Relaxed structures: C2/c Y2SiO5(11-1) on I4/mcm SrS2(100)

2 cells of Y2SiO5(11-1) on 3 of SrS2(100), with [1-10] along [001]; the film is strained by −3.5% and −4.5% in the plane and +3.6% along its normal. The learned potential PET-MAD placed the film on the substrate, for up to three pairs of terminations. DFT then relaxed up to 6 Å on each side of the interface, with the rest of the substrate held and the rest of the film rigid, and the same atoms of each slab alone.

The interface (160 O, 72 S, 32 Si, 36 Sr and 64 Y atoms), relaxed in r2SCAN+rVV10:
364
Lattice="0 7.6353 0 -18.3085 0 0 0 0 56" pbc="T T F"
S -17.416 0 7.558
S -11.313 0 7.558
S -5.211 0 7.558
S -13.091 3.818 7.558
S -6.989 3.818 7.558
S -0.886 3.818 7.558
Sr -15.255 1.91 8.454
Sr -9.152 1.91 8.454
Sr -3.05 1.91 8.454
Sr -15.252 5.727 8.453
Sr -9.149 5.727 8.453
Sr -3.046 5.727 8.453
S -12.866 0 8.988
S -6.763 0 8.988
S -0.66 0 8.988
S -17.642 3.82 8.993
S -11.539 3.82 8.993
S -5.436 3.82 8.993
S -15.957 0.002 10.674
S -9.854 0.002 10.674
S -3.752 0.002 10.674
S -14.554 3.818 10.675
S -8.451 3.818 10.675
S -2.348 3.818 10.675
Sr -18.305 1.909 11.371
Sr -12.202 1.909 11.371
Sr -6.099 1.909 11.371
Sr -12.205 5.726 11.373
Sr -6.103 5.726 11.373
Sr 0 5.726 11.373
S -14.477 0.003 12.178
S -8.374 0.003 12.178
S -2.271 0.003 12.178
S -16.034 3.819 12.177
S -9.931 3.819 12.177
S -3.828 3.819 12.177
S -17.565 0 13.708
S -11.462 0 13.708
S -5.359 0 13.708
S -12.949 3.818 13.708
S -6.846 3.818 13.708
S -0.743 3.818 13.708
Sr -15.257 1.909 14.452
Sr -9.154 1.909 14.452
Sr -3.051 1.909 14.452
Sr -15.257 5.727 14.452
Sr -9.154 5.727 14.452
Sr -3.051 5.727 14.452
S -12.949 0 15.195
S -6.846 0 15.195
S -0.743 0 15.195
S -17.565 3.818 15.195
S -11.462 3.818 15.195
S -5.359 3.818 15.195
S -16 0 16.76
S -9.898 0 16.76
S -3.795 0 16.76
S -14.514 3.818 16.76
S -8.411 3.818 16.76
S -2.308 3.818 16.76
Sr -12.206 1.909 17.503
Sr -6.103 1.909 17.503
Sr 0 1.909 17.503
Sr -12.206 5.727 17.503
Sr -6.103 5.727 17.503
Sr 0 5.727 17.503
S -14.514 0 18.246
S -8.411 0 18.246
S -2.308 0 18.246
S -16 3.818 18.246
S -9.898 3.818 18.246
S -3.795 3.818 18.246
S -17.605 0.022 19.75
S -11.336 0.01 19.694
S -13.082 3.833 19.702
S -6.739 3.866 19.781
S -0.791 3.749 20.034
S -5.423 7.614 19.951
Sr -15.368 1.897 20.482
Sr -8.977 1.958 20.527
Sr -15.421 5.729 20.489
Sr -3.002 5.699 20.529
Sr -9.048 5.749 20.576
Sr -3.127 1.805 20.743
S -11.467 3.858 21.045
S -12.94 7.617 21.043
S -0.671 7.613 21.345
S -5.324 3.845 21.355
S -17.596 3.766 21.538
S -6.834 7.588 21.549
S -15.973 0.044 22.781
S -8.112 3.883 22.804
S -14.626 3.663 22.87
Sr -12.167 1.905 23.049
S -3.491 7.215 23.035
S -9.577 0.185 23.061
Sr -12.454 5.626 23.163
S -2.779 3.119 23.538
S -10.008 3.925 23.712
Sr -18.186 1.699 23.91
Sr -5.871 5.609 23.898
S -14.235 0.117 23.951
S -1.863 7.013 24.349
Sr -17.104 5.616 24.427
S -15.619 3.157 24.652
S -10.896 7.537 24.673
S -4.232 2.424 24.925
Sr -7.652 1.924 24.963
O -12.837 5.03 25.576
Y -2.312 4.51 25.842
O -4.303 5.418 25.769
O -17.414 0.104 25.88
O -5.975 0.262 26.133
O -8.507 7.625 26.081
Y -10.779 4.715 26.178
O -0.316 3.514 26.362
O -6.992 5.45 26.366
O -15.477 6.02 26.389
Y -3.828 7.455 26.354
O -9.495 2.83 26.646
Y -13.224 7.169 26.578
Si -7.187 7.002 26.758
Si -16.162 7.4 26.895
Y -14.399 4.163 27.038
O -14.993 0.837 27.163
O -1.942 6.219 27.162
O -11.194 6.406 27.345
Y -5.346 4.386 27.435
Y -9.995 0.54 27.545
Y -0.674 0.248 27.558
O -12.143 1.231 27.636
O -2.638 1.247 27.635
O -7.145 3.097 27.755
O -16.338 3.458 27.811
Si -17.949 3.508 27.857
O -11.911 3.8 27.864
O -3.021 3.854 27.854
Si -8.725 3.298 27.997
O -16.893 7.305 28.362
O -7.413 7.291 28.371
Si -3.277 2.401 28.54
O -13.57 5.958 28.46
O -4.375 6.236 28.453
O -4.877 2.345 28.587
Si -12.454 2.468 28.617
O -9.244 4.707 28.595
O -18.272 2.119 28.726
O -14.003 2.816 28.845
O -0.151 4.703 28.831
O -9.019 2.097 29.074
Y -15.864 1.68 29.33
Y -2.222 5.388 29.33
Y -11.389 5.402 29.39
Y -6.748 1.56 29.485
O -10.173 7.224 29.63
O -1.121 7.258 29.648
Si -14.11 6.336 29.956
Si -4.946 6.319 29.974
O -11.765 2.396 30.092
O -2.695 2.501 30.06
O -6.227 5.306 30.053
O -14.233 0.289 30.172
Y -8.289 6.158 30.175
O -15.449 5.509 30.256
Y -17.508 6.203 30.269
O -5.199 0.19 30.434
Y -0.831 1.467 30.777
Y -9.981 1.333 30.915
O -3.862 5.598 30.959
O -12.996 5.695 30.979
O -7.967 0.455 31.146
O -17.155 0.581 31.064
O -15.348 2.58 31.393
O -6.193 2.58 31.393
O -10.386 5.054 31.532
O -1.232 5.054 31.532
Y -13.308 1.752 31.669
Y -4.154 1.752 31.669
O -18.227 2.864 32.25
O -9.072 2.864 32.25
Y -15.056 4.546 32.263
Y -5.901 4.546 32.263
O -17.117 5.313 32.315
O -7.963 5.313 32.315
O -11.514 0.61 32.365
O -2.359 0.61 32.365
Si -9.287 4.42 32.547
Si -0.133 4.42 32.547
O -13.16 3.523 32.911
O -4.006 3.523 32.911
Y -16.6 1.497 33.045
Y -7.446 1.497 33.045
Y -12.014 5.338 33.145
Y -2.86 5.338 33.145
O -14.088 6.1 33.528
O -4.934 6.1 33.528
O -14.237 1.064 33.614
O -5.082 1.064 33.614
O -9.363 0.646 33.834
O -0.208 0.646 33.834
Si -10.96 0.709 33.89
Si -1.806 0.709 33.89
O -9.856 4.66 34.065
O -0.702 4.66 34.065
O -15.73 3.37 34.221
O -6.576 3.37 34.221
Si -14.627 7.321 34.398
Si -5.473 7.321 34.398
O -16.225 7.387 34.453
O -7.071 7.387 34.453
O -11.35 6.966 34.673
O -2.195 6.966 34.673
O -11.502 1.931 34.757
O -2.348 1.931 34.757
Y -13.573 2.694 35.14
Y -4.419 2.694 35.14
Y -18.14 6.532 35.24
Y -8.986 6.532 35.24
O -12.426 4.509 35.372
O -3.272 4.509 35.372
Si -16.299 3.611 35.739
Si -7.145 3.611 35.739
O -14.072 7.417 35.922
O -4.918 7.417 35.922
O -17.624 2.721 35.973
O -8.47 2.721 35.973
Y -10.532 3.482 36.022
Y -1.377 3.482 36.022
O -16.512 5.168 36.033
O -7.357 5.168 36.033
Y -12.279 6.277 36.619
Y -3.124 6.277 36.619
O -15.203 2.977 36.756
O -6.048 2.977 36.756
O -10.24 5.447 36.895
O -1.086 5.447 36.895
O -17.635 7.474 37.184
O -8.481 7.474 37.184
O -12.674 2.312 37.323
O -3.52 2.312 37.323
Y -15.595 6.646 37.46
Y -6.441 6.646 37.46
O -11.36 0.122 38.041
O -2.206 0.122 38.041
Y -17.343 1.805 38.054
Y -8.189 1.805 38.054
O -10.251 2.571 38.106
O -1.097 2.571 38.106
O -13.801 5.504 38.156
O -4.647 5.504 38.156
Si -11.575 1.679 38.338
Si -2.42 1.679 38.338
O -15.448 0.781 38.702
O -6.293 0.781 38.702
Y -9.734 6.391 38.836
Y -0.579 6.391 38.836
Y -14.302 2.597 38.936
Y -5.147 2.597 38.936
O -16.376 3.358 39.319
O -7.222 3.358 39.319
O -16.524 5.958 39.405
O -7.37 5.958 39.405
O -11.65 5.54 39.625
O -2.496 5.54 39.625
Si -13.248 5.603 39.681
Si -4.094 5.603 39.681
O -12.144 1.918 39.856
O -2.99 1.918 39.856
O -18.018 0.628 40.012
O -8.864 0.628 40.012
Si -16.915 4.58 40.188
O -9.358 4.646 40.244
Si -7.76 4.58 40.188
O -0.204 4.646 40.244
O -13.637 4.225 40.464
O -4.483 4.225 40.464
O -13.79 6.825 40.548
O -4.635 6.825 40.548
Y -15.861 7.587 40.931
Y -6.707 7.587 40.931
Y -11.274 3.791 41.031
Y -2.119 3.791 41.031
O -14.714 1.768 41.163
O -5.56 1.768 41.163
Si -9.433 0.87 41.53
Si -0.278 0.87 41.53
O -16.36 4.676 41.713
O -7.206 4.676 41.713
Y -12.819 0.741 41.813
Y -3.665 0.741 41.813
O -9.645 2.427 41.824
O -0.491 2.427 41.824
O -10.757 7.615 41.764
O -1.603 7.615 41.764
Y -14.566 3.535 42.41
Y -5.412 3.535 42.41
O -17.491 0.236 42.547
O -8.336 0.236 42.547
O -12.528 2.706 42.686
O -3.373 2.706 42.686
O -10.758 4.792 42.958
O -1.604 4.792 42.958
O -14.886 7.262 43.052
O -5.732 7.262 43.052
Y -17.907 3.934 43.223
Y -8.752 3.934 43.223
O -13.655 5.02 43.861
O -4.501 5.02 43.861
Y -10.429 6.725 43.911
Y -1.274 6.725 43.911
O -12.486 7.472 43.902
O -3.332 7.472 43.902
O -16.127 2.834 43.989
O -6.973 2.834 43.989
Si -13.815 6.591 44.083
Si -4.661 6.591 44.083
O -17.62 5.694 44.52
O -8.466 5.694 44.52
Y -16.532 7.559 44.629
Y -7.378 7.559 44.629
Y -12.02 3.641 44.712
Y -2.866 3.641 44.712
O -9.7 3.164 45.082
O -0.546 3.164 45.082
O -13.901 2.571 45.215
O -4.747 2.571 45.215
O -9.389 0.549 45.387
O -0.235 0.549 45.387
Si -15.46 2.856 45.475
Si -6.306 2.856 45.475
O -14.456 6.909 45.56
O -5.301 6.909 45.56
O -11.072 5.521 45.704
O -1.918 5.521 45.704
Si -9.933 1.895 46.1
Si -0.779 1.895 46.1
O -15.893 1.459 46.212
O -6.739 1.459 46.212
O -11.532 1.868 46.221
O -2.377 1.868 46.221
O -15.834 4.071 46.463
O -6.68 4.071 46.463
Y -18.064 4.78 46.636
Y -8.91 4.78 46.636
Y -13.445 1.047 46.843
Y -4.29 1.047 46.843
O -12.901 4.389 47.162
O -3.747 4.389 47.162
O -16.805 6.459 47.249
O -7.65 6.459 47.249
Si -11.696 5.501 47.255
Si -2.542 5.501 47.255
O -18.299 2.312 47.453
O -9.145 2.312 47.453
Y -14.643 5.788 47.453
Y -5.489 5.788 47.453
O -12.527 6.857 47.559
O -3.373 6.857 47.559
Y -16.81 0.73 48.039
Y -7.656 0.73 48.039
O -10.402 5.218 48.145
O -1.248 5.218 48.145
O -14.802 0.298 48.442
O -5.648 0.298 48.442

The strained slab of C2/c Y2SiO5(11-1) alone (160 O, 32 Si and 64 Y atoms), relaxed in r2SCAN+rVV10:
256
Lattice="0 7.6353 0 -18.3085 0 0 0 0 35.84" pbc="T T F"
O -13.048 4.986 6.531
O -3.892 4.986 6.532
O -17.459 0.084 6.811
O -8.303 0.086 6.811
Y -11.037 4.562 6.924
Y -1.881 4.564 6.926
O -15.34 6.068 7.399
O -6.185 6.069 7.397
O -9.582 2.959 7.513
O -0.427 2.959 7.514
Y -13.218 7.133 7.499
Y -4.064 7.134 7.5
O -11.052 6.478 7.692
O -1.898 6.479 7.695
Si -16.161 7.433 7.697
Si -7.006 7.434 7.698
O -14.951 0.903 7.778
O -5.797 0.903 7.784
Y -14.42 4.239 8.116
Y -5.266 4.241 8.116
Y -9.801 0.512 8.329
Y -0.647 0.513 8.329
O -12.034 1.217 8.505
O -2.88 1.219 8.504
O -16.337 3.413 8.729
O -7.183 3.415 8.728
O -11.976 3.834 8.747
O -2.82 3.835 8.749
Si -17.936 3.392 8.857
Si -8.782 3.391 8.856
O -16.789 7.421 9.247
O -7.636 7.418 9.248
O -13.396 6.021 9.4
O -4.242 6.021 9.4
Si -12.408 2.436 9.488
Si -3.253 2.437 9.488
O -9.328 4.751 9.546
O -0.173 4.753 9.544
O -13.968 2.718 9.75
O -4.814 2.72 9.75
O -18.166 2.135 9.894
O -9.011 2.134 9.893
Y -15.852 1.652 10.259
Y -6.697 1.651 10.258
Y -11.337 5.353 10.338
Y -2.183 5.355 10.337
O -10.245 7.228 10.436
O -1.09 7.229 10.436
Si -14.051 6.332 10.872
Si -4.897 6.333 10.872
O -11.734 2.457 10.972
O -2.58 2.456 10.972
O -15.383 5.449 11.041
O -6.229 5.45 11.042
Y -17.436 6.2 11.043
Y -8.283 6.2 11.043
O -14.221 0.268 11.1
O -5.066 0.268 11.1
Y -9.96 1.347 11.745
Y -0.806 1.348 11.745
O -12.983 5.666 11.909
O -3.828 5.666 11.909
O -17.107 0.492 11.997
O -7.953 0.492 11.996
O -15.342 2.582 12.275
O -6.188 2.582 12.275
O -10.38 5.056 12.413
O -1.226 5.056 12.413
Y -13.302 1.754 12.551
Y -4.148 1.754 12.551
O -18.221 2.866 13.132
O -9.066 2.866 13.132
Y -15.05 4.548 13.144
Y -5.896 4.548 13.144
O -11.508 0.612 13.246
O -2.353 0.612 13.246
O -17.112 5.315 13.196
O -7.957 5.315 13.196
Si -9.281 4.422 13.428
Si -0.127 4.422 13.428
O -13.154 3.525 13.792
O -4 3.525 13.792
Y -16.594 1.499 13.927
Y -7.44 1.499 13.927
Y -12.008 5.34 14.026
Y -2.854 5.34 14.026
O -14.082 6.102 14.409
O -4.928 6.102 14.409
O -14.231 1.066 14.496
O -5.077 1.066 14.496
O -9.357 0.648 14.716
O -0.203 0.648 14.716
Si -10.955 0.711 14.771
Si -1.8 0.711 14.771
O -9.851 4.662 14.947
O -0.696 4.662 14.947
O -15.725 3.372 15.102
O -6.57 3.372 15.102
Si -14.621 7.323 15.279
Si -5.467 7.323 15.279
O -16.219 7.389 15.335
O -7.065 7.389 15.335
O -11.496 1.933 15.638
O -2.342 1.933 15.638
O -11.344 6.968 15.555
O -2.19 6.968 15.555
Y -13.568 2.696 16.021
Y -4.413 2.696 16.021
Y -18.135 6.534 16.122
Y -8.98 6.534 16.122
O -12.42 4.511 16.253
O -3.266 4.511 16.253
Si -16.294 3.613 16.62
Si -7.139 3.613 16.62
O -14.067 7.419 16.804
O -4.912 7.419 16.804
O -17.618 2.723 16.855
O -8.464 2.723 16.855
Y -10.526 3.484 16.903
Y -1.371 3.484 16.903
O -16.506 5.17 16.914
O -7.351 5.17 16.914
Y -12.273 6.279 17.5
Y -3.119 6.279 17.5
O -15.197 2.979 17.637
O -6.043 2.979 17.637
O -10.234 5.449 17.776
O -1.08 5.449 17.776
O -17.629 7.476 18.066
O -8.475 7.476 18.066
O -12.668 2.314 18.204
O -3.514 2.314 18.204
Y -15.59 6.648 18.341
Y -6.435 6.648 18.341
O -11.354 0.124 18.922
O -2.2 0.124 18.922
Y -17.337 1.807 18.935
Y -8.183 1.807 18.935
O -10.245 2.574 18.987
O -1.091 2.574 18.987
O -13.795 5.506 19.037
O -4.641 5.506 19.037
Si -11.569 1.681 19.219
Si -2.414 1.681 19.219
O -15.442 0.783 19.583
O -6.288 0.783 19.583
Y -9.728 6.393 19.717
Y -0.574 6.393 19.717
Y -14.296 2.599 19.817
Y -5.141 2.599 19.817
O -16.37 3.36 20.2
O -7.216 3.36 20.2
O -16.518 5.96 20.287
O -7.364 5.96 20.287
O -11.644 5.542 20.507
O -2.49 5.542 20.507
Si -13.242 5.604 20.562
Si -4.088 5.604 20.562
O -12.138 1.92 20.738
O -2.984 1.92 20.738
O -18.012 0.63 20.893
O -8.858 0.63 20.893
Si -16.909 4.582 21.07
O -9.352 4.648 21.126
Si -7.755 4.582 21.07
O -0.198 4.648 21.126
O -13.632 4.227 21.345
O -4.477 4.227 21.345
O -13.784 6.827 21.429
O -4.63 6.827 21.429
Y -15.855 7.589 21.812
Y -6.701 7.589 21.812
Y -11.268 3.793 21.912
Y -2.114 3.793 21.912
O -14.708 1.77 22.044
O -5.554 1.77 22.044
Si -9.427 0.872 22.411
Si -0.273 0.872 22.411
O -16.354 4.678 22.595
O -7.2 4.678 22.595
O -10.752 7.617 22.646
O -1.597 7.617 22.646
Y -12.813 0.743 22.694
Y -3.659 0.743 22.694
O -9.639 2.429 22.705
O -0.485 2.429 22.705
Y -14.56 3.537 23.291
Y -5.406 3.537 23.291
O -17.485 0.238 23.428
O -8.33 0.238 23.428
O -12.522 2.708 23.567
O -3.368 2.708 23.567
O -10.752 4.794 23.839
O -1.598 4.794 23.839
O -14.88 7.263 23.934
O -5.726 7.263 23.934
Y -17.901 3.936 24.104
Y -8.747 3.936 24.104
O -13.65 5.022 24.742
O -4.495 5.022 24.742
Y -10.423 6.727 24.792
Y -1.268 6.727 24.792
O -12.48 7.474 24.784
O -3.326 7.474 24.784
O -16.121 2.836 24.87
O -6.967 2.836 24.87
Si -13.81 6.593 24.964
Si -4.655 6.593 24.964
O -17.614 5.696 25.401
O -8.46 5.696 25.401
Y -16.526 7.562 25.51
Y -7.372 7.562 25.51
Y -12.014 3.643 25.593
Y -2.86 3.643 25.593
O -9.695 3.166 25.963
O -0.54 3.166 25.963
O -13.895 2.573 26.096
O -4.741 2.573 26.096
O -9.383 0.551 26.269
O -0.229 0.551 26.269
Si -15.454 2.858 26.356
Si -6.3 2.858 26.356
O -14.45 6.91 26.441
O -5.296 6.91 26.441
O -11.067 5.523 26.585
O -1.912 5.523 26.585
Si -9.928 1.897 26.982
Si -0.773 1.897 26.982
O -15.888 1.461 27.094
O -6.734 1.461 27.094
O -11.526 1.87 27.102
O -2.372 1.87 27.102
O -15.829 4.072 27.344
O -6.674 4.072 27.344
Y -18.058 4.782 27.517
Y -8.904 4.782 27.517
Y -13.439 1.049 27.724
Y -4.285 1.049 27.724
O -12.895 4.391 28.043
O -3.741 4.391 28.043
Si -11.69 5.503 28.136
Si -2.536 5.503 28.136
O -16.799 6.461 28.131
O -7.644 6.461 28.131
O -18.294 2.314 28.334
O -9.139 2.314 28.334
Y -14.637 5.79 28.335
Y -5.483 5.79 28.335
O -12.521 6.859 28.441
O -3.367 6.859 28.441
Y -16.804 0.732 28.921
Y -7.65 0.732 28.921
O -10.396 5.22 29.026
O -1.242 5.22 29.026
O -14.796 0.3 29.324
O -5.642 0.3 29.324
